Relaxed structures from a DFT study of an O vacancy near the interface of HfO2/SiO2 on Si(001)

They can include metastable forms and reference structures, such as a clean host or a free molecule. Learned potentials proposed many of the starting structures, and made any amorphous part.

A periodic cell (H4Hf33O129Si122), relaxed in HSE06:
288
Lattice="10.8885 0 0 0 10.8885 0 1.0762 -0.3654 37.9438" pbc="T T T"
O 2.87 2.677 0.158
O 8.334 8.069 0.225
Si 4.037 3.811 0.296
Si 9.468 9.229 0.278
Si 1.6 1.691 0.413
Si 2.008 7.014 0.365
Si 4.115 9.347 0.435
Si 7.205 6.938 0.503
Si 7.51 1.759 0.573
Si 9.18 3.527 0.627
Si 0.248 8.1 1.545
Si 2.828 0.007 1.617
Si 5.674 2.732 1.662
Si 3.021 5.416 1.713
Si 8.477 10.86 1.715
Si 8.304 5.338 1.801
Si 5.637 8.146 1.758
Si 0.106 2.708 1.858
Si 4.275 1.323 2.979
Si 9.791 6.739 2.994
Si 1.537 9.476 2.999
Si 1.566 4.102 3.07
Si 4.344 6.742 3.128
Si 7.04 9.519 3.054
Si 9.787 1.235 3.192
Si 6.931 4.049 3.162
Si 5.629 -0.034 4.384
Si 8.352 2.645 4.436
Si 2.931 2.679 4.375
Si 0.214 5.427 4.436
Si 2.915 8.127 4.383
Si 8.409 8.104 4.367
Si 5.644 5.402 4.535
Si 0.257 10.771 4.491
Si 1.611 1.303 5.783
Si 6.986 1.296 5.778
Si 4.257 4.01 5.803
Si 9.739 4.023 5.77
Si 1.572 6.777 5.777
Si 7.063 6.768 5.8
Si 9.741 9.427 5.794
Si 4.289 9.474 5.76
Si 0.217 2.654 7.124
Si 5.639 2.651 7.139
Si 2.912 5.398 7.127
Si 5.664 8.116 7.13
Si 8.364 10.811 7.106
Si 2.952 -0.057 7.154
Si 8.396 5.375 7.157
Si 0.208 8.083 7.16
Si 4.318 1.293 8.523
Si 9.722 1.281 8.466
Si 1.571 4.032 8.482
Si 7.008 4.001 8.491
Si 4.298 6.729 8.483
Si 9.752 6.724 8.533
Si 1.574 9.449 8.494
Si 7.033 9.466 8.493
Si 8.354 2.619 9.845
Si 2.955 2.697 9.833
Si 5.648 5.356 9.847
Si 2.951 8.094 9.849
Si 11.059 10.786 9.821
Si 5.696 -0.071 9.865
Si 11.109 5.351 9.875
Si 8.37 8.093 9.865
Si 1.564 1.29 11.073
Si 9.706 3.983 11.186
Si 1.595 6.724 11.211
Si 6.992 6.721 11.2
Si 4.357 9.434 11.196
Si 7.031 1.266 11.275
Si 4.325 4.011 11.264
Si 9.708 9.451 11.253
Si 2.973 -0.008 12.393
Si 11.069 2.556 12.45
Si 8.351 5.362 12.536
Si 5.682 2.628 12.648
Si 2.977 5.414 12.6
Si 5.676 8.059 12.623
Si 11.106 8.077 12.555
Si 8.328 10.756 12.685
Si 1.55 3.946 13.72
Si 1.68 9.491 13.719
Si 4.281 1.215 13.93
Si 9.778 1.217 13.94
Si 9.719 6.719 13.898
Si 7.048 4.017 13.99
Si 4.282 6.775 14.067
Si 6.986 9.376 14.119
Si 10.943 5.106 15.042
Si 0.568 0.064 15.135
Si 2.631 2.413 15.088
Si 8.741 2.885 15.199
Si 3.288 8.636 15.185
Si 5.086 10.283 15.217
Si 5.894 5.602 15.33
Si 8.211 7.75 15.412
O 1.557 1.283 15.557
O 9.865 4 15.645
O 7.051 6.663 15.785
H 0.843 5.759 16.106
O 3.039 3.128 16.485
O 8.169 2.182 16.558
O 2.483 8.473 16.637
O 11.252 10.148 16.55
H 5.372 10.697 16.62
O 5.248 5.059 16.721
O 8.917 8.09 16.864
Si 1.336 9.247 17.5
O 10.012 5.902 17.875
Si 2.528 3.288 18.01
O 1.093 4.066 18.048
Si 7.977 2.62 18.102
Si 9.77 7.477 18.103
O 6.495 3.274 18.209
Si 5.357 4.428 18.198
O 11.207 8.213 18.225
O 9.279 3.498 18.506
Si 10.526 4.549 18.628
O 2.13 10.13 18.608
O 2.276 1.864 18.706
O 3.853 3.993 18.679
O 7.904 1.327 19.047
O 5.953 5.5 19.261
Si 1.869 0.554 19.537
O 8.938 7.688 19.518
O 11.138 0.51 19.804
O 6.717 10.048 19.979
O 10.745 4.894 20.166
Si 7.794 0.36 20.324
Si 10.07 -0.113 20.834
Si 6.396 5.292 20.806
O 2.683 0.561 20.926
Si 9.165 8.03 21.078
O 10.366 9.122 21.123
O 7.851 4.738 21.192
O 6.365 6.806 21.424
Hf 5.952 8.89 21.366
O 5.27 4.31 21.472
O 7.345 1.03 21.717
O 3.177 5.884 21.662
Hf 9.818 4.595 21.845
O 4.065 8.351 21.782
O 7.916 8.672 21.97
O 9.444 6.79 22.08
O 1.469 7.873 22.143
O 10.187 2.752 22.187
O 2.867 3.248 22.175
Si 3.86 4.512 22.196
Si 2.939 7.331 22.339
O 10.561 0.191 22.363
O 5.274 10.431 22.576
Hf 3.14 1.139 22.767
O 11.365 5.097 23.157
Hf 0.669 9.379 23.21
Hf 7.623 6.741 23.27
O 2.502 10.056 23.351
Hf 6.566 0.934 23.56
O 4.911 2.075 23.567
O 1.55 1.848 23.651
Hf 10.353 1.699 23.828
O 3.807 4.751 23.84
O 6.481 5.158 23.802
O 8.873 5.014 23.936
O 5.872 7.753 23.917
O 8.327 2.103 24.037
O 3.319 7.367 24.009
Hf 1.799 3.909 24.127
Hf 4.413 9.324 24.155
O 10.717 -0.189 24.748
Hf 10.434 6.154 24.746
O 11.453 7.954 24.679
O 8.705 7.561 24.763
Hf 5.04 6.054 24.945
O 6.245 10.234 24.87
O 3.736 0.427 25.045
Hf 7.491 3.738 24.992
O 10.991 3.199 25.199
O 1.37 5.59 25.501
O 6.544 1.758 25.566
Hf 4.531 2.308 25.704
O 2.692 3.108 25.832
O 5.574 4.128 25.878
Hf 2.159 7.412 26.022
O 3.724 8.882 26.043
O 6.678 6.392 26.302
O 3.77 6.142 26.484
O 8.616 9.885 26.515
O 9.755 6.108 26.613
Hf 6.832 -0.138 26.753
Hf 8.29 7.694 26.774
Hf 10.544 10.56 26.756
O 1.476 0.899 26.868
O 7.969 3.857 26.894
O 1.285 9.225 26.881
Hf 3.016 10.578 26.932
O 9.938 1.584 27.029
Hf 0.915 2.834 27.106
O 4.671 1.001 27.348
O 6.512 8.922 27.556
Hf 6.497 5.025 27.867
O 9.955 8.024 28.033
O 1.953 7.005 28.067
O 7.264 1.231 28.184
O 10.376 4.024 28.188
O 2.239 3.864 28.287
Hf 8.869 2.604 28.375
O 4.906 3.763 28.415
Hf 3.367 5.553 28.469
O 7.994 6.277 28.536
Hf 9.928 5.96 28.748
O 5.201 6.485 28.831
O 2.768 9.82 28.88
O 10.622 10.424 28.855
Hf 11.702 8.608 28.972
Hf 5.589 1.978 29.185
O 0.895 1.969 29.362
O 7.283 3.562 29.397
Hf 5.764 8.417 29.381
O 5.406 10.57 29.635
O 3.726 1.598 29.888
O 11.058 7.016 30.104
Hf 2.342 3.052 30.179
O 9.247 1.957 30.258
O 2.896 5.177 30.351
O 7.364 8.275 30.378
Hf 3.622 10.457 30.526
Hf 10.883 0.569 30.569
O 9.528 4.72 30.767
O 4.422 8.569 30.896
O 0.878 9.435 30.88
O 5.846 2.57 31.233
Hf 7.916 3.312 31.39
O 1.936 0.914 31.592
O 1.062 3.768 31.65
Si 7.704 8.477 31.941
O 3.505 3.46 32.049
Si 10.578 4.563 31.974
O 7.069 4.99 32.093
Hf 11.152 7.935 32.136
O 2.398 7.283 32.245
O 9.165 7.921 32.194
O 9.87 0.171 32.261
O 7.454 10.025 32.304
Hf 2.513 5.257 32.438
Si 4.817 2.662 32.501
O 7.807 1.778 32.629
O 11.236 5.884 32.611
O 3.2 9.902 32.695
O 4.235 1.178 32.85
O 6.51 7.658 32.771
Si 8.403 0.317 32.91
O 4.732 6.022 32.939
Si 2.726 0.534 32.981
Hf 4.051 8.02 32.958
O 9.793 3.643 33.091
Si 6.378 6.008 33.1
O 5.414 3.346 33.855
O 11.175 8.75 33.946
O 1.908 0.828 34.302
O 2.442 5.251 34.397
O 8.267 0.111 34.53
O 7.179 5.89 34.516
Si 9.993 3.47 34.747
O 3.415 7.663 34.815
O 11.514 2.917 35.108
O 3.485 2.546 35.346
O 8.805 2.531 35.268
O 9.624 4.935 35.307
O 9.256 7.482 35.264
Si 5.109 2.807 35.378
Si 2.449 6.49 35.429
Si 10.751 8.154 35.372
O 6.208 1.594 35.506
Si 1.953 1.974 35.456
Si 8.475 6.083 35.487
Si 7.819 1.27 35.556
O 11.831 7.008 35.725
O 5.431 3.784 36.644
O 10.797 9.212 36.634
O 1.87 1.254 36.905
O 2.869 5.898 36.885
O 7.848 5.999 36.981
O 8.15 0.792 37.053
H 10.731 3.58 37.238
H 5.848 9.55 37.173
O 4.109 7.851 37.908

A periodic cell (H4Hf33O129Si122), relaxed in HSE06:
288
Lattice="10.8885 0 0 0 10.8885 0 1.0762 -0.3654 37.9438" pbc="T T T"
O 2.855 2.717 0.166
O 8.316 8.109 0.22
Si 4.03 3.842 0.298
Si 9.46 9.261 0.27
Si 1.592 1.723 0.425
Si 2 7.047 0.373
Si 4.099 9.385 0.434
Si 7.196 6.971 0.502
Si 7.503 1.792 0.579
Si 9.17 3.566 0.627
Si 0.238 8.138 1.547
Si 2.82 0.045 1.626
Si 8.476 0.009 1.716
Si 5.667 2.771 1.665
Si 3.019 5.455 1.718
Si 8.297 5.379 1.805
Si 5.627 8.186 1.752
Si 0.096 2.751 1.86
Si 4.264 1.369 2.985
Si 9.778 6.786 2.999
Si 1.521 9.521 3.003
Si 1.554 4.149 3.071
Si 4.333 6.791 3.13
Si 7.028 9.564 3.051
Si 9.775 1.282 3.196
Si 6.918 4.096 3.164
Si 5.621 0.015 4.386
Si 2.919 2.729 4.378
Si 8.341 2.695 4.438
Si 0.205 5.478 4.439
Si 2.904 8.177 4.386
Si 8.396 8.155 4.369
Si 5.634 5.454 4.537
Si 0.246 10.823 4.495
Si 1.597 1.36 5.787
Si 6.972 1.352 5.78
Si 4.242 4.067 5.804
Si 9.725 4.079 5.772
Si 1.558 6.833 5.781
Si 7.049 6.824 5.803
Si 4.276 9.53 5.762
Si 9.725 9.485 5.796
Si 8.351 -0.016 7.11
Si 0.203 2.714 7.127
Si 5.626 2.713 7.138
Si 2.9 5.459 7.131
Si 5.651 8.176 7.134
Si 2.94 0.003 7.157
Si 8.383 5.435 7.16
Si 11.083 8.145 7.162
Si 9.706 1.347 8.471
Si 4.303 1.361 8.524
Si 1.553 4.099 8.484
Si 6.99 4.067 8.494
Si 4.282 6.795 8.488
Si 9.734 6.792 8.535
Si 1.559 9.514 8.496
Si 7.016 9.532 8.497
Si 11.044 -0.035 9.823
Si 8.337 2.691 9.847
Si 2.941 2.768 9.832
Si 5.68 0.001 9.865
Si 5.635 5.428 9.853
Si 11.092 5.425 9.877
Si 2.937 8.163 9.854
Si 8.353 8.163 9.87
Si 1.549 1.363 11.069
Si 9.681 4.066 11.185
Si 1.574 6.801 11.216
Si 6.972 6.801 11.211
Si 4.341 9.511 11.199
Si 7.013 1.338 11.277
Si 4.304 4.088 11.266
Si 9.691 9.523 11.258
Si 2.955 0.068 12.395
Si 11.049 2.637 12.432
Si 8.335 5.451 12.548
Si 5.662 2.706 12.644
Si 2.957 5.497 12.605
Si 5.659 8.148 12.636
Si 11.092 8.156 12.566
Si 8.311 -0.059 12.688
Si 1.521 4.024 13.709
Si 1.657 9.583 13.731
Si 4.262 1.296 13.927
Si 9.763 1.307 13.921
Si 9.706 6.807 13.92
Si 7.017 4.104 13.985
Si 4.244 6.88 14.072
Si 6.977 9.459 14.141
Si 10.921 5.178 15.047
Si 0.539 0.161 15.139
Si 2.606 2.495 15.072
Si 8.713 2.965 15.174
Si 3.258 8.749 15.216
Si 5.072 10.376 15.225
Si 5.863 5.705 15.308
Si 8.205 7.833 15.453
O 1.544 1.366 15.579
O 9.831 4.077 15.643
O 7.035 6.743 15.766
H 0.817 5.811 16.128
O 3.026 3.268 16.436
O 8.14 2.231 16.515
O 11.177 10.234 16.54
H 5.356 -0.086 16.626
O 5.202 5.213 16.709
O 2.462 8.639 16.679
O 8.865 8.12 16.938
Si 1.258 9.359 17.52
O 10.007 5.954 17.948
Si 7.922 2.687 18.048
Si 2.543 3.384 17.974
O 6.46 3.386 18.108
O 1.068 4.082 18.056
Si 5.331 4.544 18.163
Si 9.744 7.531 18.177
O 11.179 8.271 18.219
O 9.246 3.53 18.47
O 2.457 1.932 18.64
O 3.826 4.144 18.647
Si 10.5 4.564 18.63
O 1.942 10.263 18.672
O 7.78 1.41 19.001
O 5.939 5.558 19.273
Si 1.88 0.74 19.544
O 8.966 7.729 19.617
O 11.201 1.065 19.864
O 6.99 10.081 20.08
O 10.71 4.813 20.198
Si 7.85 0.571 20.376
Si 6.385 5.236 20.798
O 2.739 0.627 20.901
Si 10.111 0.995 21.052
O 7.825 4.594 21.095
Si 9.214 7.996 21.203
Hf 6.074 8.858 21.316
O 5.281 4.225 21.453
O 6.392 6.723 21.471
O 10.382 8.99 21.461
O 7.194 1.234 21.692
O 3.261 5.833 21.657
Hf 9.722 4.495 21.813
O 10.006 2.467 21.883
O 4.183 8.308 21.884
O 9.356 6.616 22.09
O 1.571 7.786 22.108
O 7.902 8.569 22.097
O 2.856 3.217 22.184
Si 3.887 4.444 22.203
Si 3.03 7.269 22.346
O 10.769 0.272 22.37
O 5.425 10.331 22.557
Hf 3.111 1.1 22.778
O 11.271 4.854 23.14
Hf 0.666 9.289 23.081
Hf 7.587 6.676 23.323
O 2.547 10.024 23.27
Hf 6.571 0.909 23.548
O 4.892 2.004 23.572
O 1.528 1.86 23.655
O 6.457 5.066 23.825
O 3.824 4.678 23.853
O 8.846 4.914 23.948
Hf 10.394 1.591 23.957
O 8.385 2.055 24.035
O 3.342 7.284 24.023
O 5.882 7.666 24.028
Hf 4.432 9.25 24.095
Hf 1.828 3.876 24.163
O 11.447 7.884 24.614
Hf 10.417 6.084 24.717
O 10.654 -0.219 24.76
O 8.718 7.485 24.787
O 6.201 10.207 24.892
O 3.69 0.394 25.04
Hf 7.484 3.674 25.024
Hf 5.037 5.984 24.986
O 11.005 3.123 25.258
O 1.373 5.545 25.433
O 6.56 1.727 25.546
Hf 4.529 2.241 25.706
O 2.698 3.044 25.868
O 5.566 4.065 25.932
Hf 2.144 7.375 25.986
O 3.698 8.832 25.997
O 6.691 6.314 26.33
O 3.742 6.093 26.498
O 8.594 9.816 26.521
O 9.79 6.049 26.602
Hf 6.808 -0.2 26.759
Hf 8.293 7.627 26.784
Hf 10.515 10.475 26.789
O 1.451 0.822 26.869
O 7.973 3.803 26.92
O 1.268 9.164 26.86
Hf 3.009 10.518 26.895
O 9.921 1.506 27.043
Hf 0.924 2.757 27.151
O 4.679 0.932 27.338
O 6.493 8.865 27.563
Hf 6.499 4.963 27.903
O 1.922 6.944 28.049
O 9.963 7.984 28.02
O 7.25 1.18 28.188
O 10.377 3.958 28.203
O 2.237 3.827 28.304
Hf 8.862 2.542 28.383
O 4.901 3.715 28.468
Hf 3.359 5.519 28.478
O 8.02 6.216 28.545
Hf 9.953 5.904 28.739
O 5.202 6.44 28.842
O 2.771 9.752 28.856
O 10.621 10.372 28.874
Hf 0.828 8.554 28.968
Hf 5.585 1.919 29.208
O 0.914 1.917 29.366
O 7.289 3.508 29.416
Hf 5.754 8.378 29.392
O 5.388 10.525 29.65
O 3.718 1.546 29.897
O 11.06 6.98 30.106
Hf 2.353 3.019 30.194
O 9.26 1.908 30.268
O 2.88 5.153 30.363
O 7.363 8.252 30.377
Hf 3.586 10.403 30.518
Hf 10.89 0.528 30.583
O 9.54 4.678 30.768
O 4.402 8.524 30.898
O 0.921 9.396 30.878
O 5.853 2.52 31.25
Hf 7.926 3.276 31.402
O 1.939 0.882 31.608
O 1.069 3.725 31.667
Si 7.712 8.445 31.94
O 3.519 3.435 32.048
Si 10.586 4.529 31.978
O 7.07 4.954 32.096
Hf 11.163 7.902 32.136
O 9.174 7.888 32.186
O 9.88 0.126 32.275
O 2.401 7.253 32.261
O 7.465 9.989 32.322
Si 4.825 2.633 32.515
Hf 2.52 5.227 32.453
O 7.824 1.743 32.638
O 11.245 5.852 32.611
O 3.21 9.877 32.703
O 6.514 7.624 32.764
Si 8.414 0.281 32.927
O 4.237 1.161 32.887
O 4.734 5.993 32.948
Si 2.735 0.508 32.997
Hf 4.057 7.993 32.965
O 9.791 3.622 33.096
Si 6.381 5.976 33.102
O 5.42 3.334 33.86
O 11.178 8.733 33.938
O 1.912 0.807 34.316
O 2.443 5.239 34.413
O 8.268 0.093 34.549
O 7.185 5.869 34.517
Si 9.992 3.458 34.754
O 3.419 7.651 34.821
O 11.513 2.904 35.109
O 8.801 2.522 35.271
O 9.626 4.925 35.31
O 9.258 7.474 35.258
O 3.484 2.539 35.35
Si 5.108 2.802 35.385
Si 2.448 6.484 35.438
Si 10.751 8.151 35.37
O 6.205 1.587 35.516
Si 1.953 1.963 35.461
Si 8.478 6.076 35.489
Si 7.816 1.262 35.565
O 11.83 7.006 35.73
O 5.43 3.792 36.641
O 10.795 9.22 36.621
O 1.867 1.259 36.917
O 2.868 5.911 36.901
O 7.85 6.01 36.984
O 8.145 0.803 37.068
H 10.722 3.62 37.239
H 5.825 9.593 37.169
O 4.091 7.891 37.906
